Relaxed surfaces of SbO2 (R3m)

Miller indices refer to the conventional cell with roughly a = 7.4 Å, c = 18.9 Å. A slab's termination, or an adsorbate's site, needn't be the most stable one. Unless it was free, the lattice is the bulk crystal's, which may come from another functional.

A (01-12) slab (24 O and 12 Sb atoms), relaxed in r2SCAN with the first 15 atoms held:
36
Lattice="7.378 0 0 0 7.6094 0 0 0 24.3467" pbc="T T F"
O 0 0.569 10.517
O 1.443 5.634 10.802
O 5.935 5.634 10.802
O 1.503 2.976 11.058
O 5.875 2.976 11.058
O 3.689 4.563 11.668
Sb 0 1.903 11.912
Sb 1.894 4.61 12.435
Sb 5.484 4.61 12.435
O 0 4.236 12.872
O 2.159 6.085 13.615
O 5.219 6.085 13.615
O 2.264 3.181 13.713
O 5.114 3.181 13.713
O 3.689 0.856 14.195
Sb 1.792 0.529 7.126
Sb 5.586 0.529 7.126
O 3.689 0.291 7.324
O 1.558 2.085 8.246
O 5.82 2.085 8.246
O 1.408 6.751 8.425
O 5.97 6.751 8.425
O 0 4.436 8.899
Sb 1.889 3.746 9.206
Sb 5.489 3.746 9.206
Sb 0 6.441 9.743
O 0 0.028 14.565
Sb 1.909 7.566 14.88
Sb 5.469 7.566 14.88
Sb 3.689 2.67 14.982
O 2.111 1.636 15.841
O 5.267 1.636 15.841
O 3.689 3.962 16.373
O 2.205 6.463 16.399
O 5.173 6.463 16.399
Sb 3.689 5.615 17.34

A (11-20) slab (36 O and 18 Sb atoms), relaxed in r2SCAN with the first 22 atoms held:
54
Lattice="7.6094 0 0 0.4556 10.5892 0 0 0 25.4273" pbc="T T F"
Sb 3.73 1.207 10.829
Sb 4.61 4.434 10.82
Sb 7.762 6.501 10.909
Sb 1.033 9.729 10.918
O 2.052 0.32 11.183
O 2.976 3.058 11.211
O 6.758 0.418 11.289
O 5.634 2.801 11.271
O 4.433 0.9 12.714
Sb 6.446 1.716 12.714
O 0.569 2.517 12.714
Sb 1.903 3.912 12.714
O 4.236 4.872 12.714
O 0.986 8.962 12.714
O 6.758 0.418 14.139
O 2.052 0.32 14.244
O 5.634 2.801 14.156
O 2.976 3.058 14.217
Sb 7.762 6.501 14.518
Sb 1.033 9.729 14.509
Sb 3.73 1.207 14.598
Sb 4.61 4.434 14.607
O 6.958 5.245 6.618
Sb 5.04 4.657 7.24
O 6.995 8.196 7.354
O 2.185 6.966 7.495
Sb 0.312 6.581 7.56
O 4.745 6.421 7.935
Sb 6.434 9.536 8.76
O 4.889 3.767 8.962
O 0.743 10.111 9.044
Sb 3.376 7.221 9.133
O 0.383 5.641 9.173
O 4.434 8.758 9.237
O 3.163 5.613 10.2
O 1.943 7.94 10.298
O 7.041 8.365 10.411
O 5.878 5.862 10.77
O 5.878 5.862 14.657
O 7.041 8.365 15.016
O 1.943 7.94 15.129
O 3.163 5.613 15.228
O 4.434 8.758 16.19
O 0.383 5.641 16.254
Sb 3.376 7.221 16.294
O 0.743 10.111 16.383
O 4.889 3.767 16.465
Sb 6.434 9.536 16.667
O 4.745 6.421 17.492
Sb 0.312 6.581 17.867
O 2.185 6.966 17.932
O 6.995 8.196 18.073
Sb 5.04 4.657 18.187
O 6.958 5.245 18.809

A (0001) slab (24 O and 12 Sb atoms), relaxed in r2SCAN with the first 15 atoms held:
36
Lattice="7.378 0 0 -3.689 6.3896 0 0 0 25.2346" pbc="T T F"
Sb -1.804 3.218 11.378
Sb 1.804 3.218 11.378
Sb 0 6.343 11.378
O 2.186 1.262 11.789
O 5.192 1.262 11.789
O 3.689 3.866 11.789
O 0 1.645 13.445
O -2.264 5.567 13.445
O 2.264 5.567 13.445
O 3.689 0.464 13.848
O 2.246 2.963 13.848
O 5.132 2.963 13.848
Sb 1.795 1.037 13.914
Sb 5.583 1.037 13.914
Sb 3.689 4.317 13.914
O 2.278 1.315 7.077
O 5.1 1.315 7.077
O 3.689 3.759 7.077
O 0 2.63 7.355
O -1.411 5.075 7.355
O 1.411 5.075 7.355
Sb 3.689 0.04 7.594
Sb 1.879 3.175 7.594
Sb 5.499 3.175 7.594
O 3.689 0.325 9.47
O 2.126 3.032 9.47
O 5.252 3.032 9.47
O 1.586 0.915 15.794
O 5.792 0.915 15.794
O 3.689 4.559 15.794
Sb 1.783 1.029 17.71
Sb 5.595 1.029 17.71
Sb 3.689 4.331 17.71
O 0 1.703 18.095
O -2.214 5.538 18.095
O 2.214 5.538 18.095

A (10-11) slab (24 O and 12 Sb atoms), relaxed in r2SCAN with the first 13 atoms held:
36
Lattice="7.378 0 0 -3.689 6.6553 0 0 0 25.2798" pbc="T T F"
Sb 3.689 2.22 10.978
O -1.425 4.427 11.052
O 1.425 4.427 11.052
O 3.689 0.302 11.194
Sb 0 5.271 12.086
O 0 3.402 13.194
O -1.443 5.642 13.39
O 1.443 5.642 13.39
Sb 1.885 3.22 13.939
Sb 5.493 3.22 13.939
O 1.53 1.498 14.736
O 5.848 1.498 14.736
O 3.689 5.682 14.767
O 3.689 0.813 7.421
O 2.205 3.274 7.501
O 5.173 3.274 7.501
Sb 1.899 1.335 7.961
Sb 5.479 1.335 7.961
O 0 4.107 8.611
O -2.153 6.156 8.581
O 2.153 6.156 8.581
Sb -1.827 4.339 9.132
Sb 1.827 4.339 9.132
O 2.067 2.094 9.778
O 5.311 2.094 9.778
O 3.689 4.16 9.765
Sb -1.883 6.318 15.18
Sb 1.883 6.318 15.18
O -1.489 4.241 15.668
O 1.489 4.241 15.668
O 0 6.471 15.739
Sb 0 4.281 17.064
O -2.226 6.482 17.1
O 2.226 6.482 17.1
O 0 2.355 17.293
Sb 0 0.599 18.109
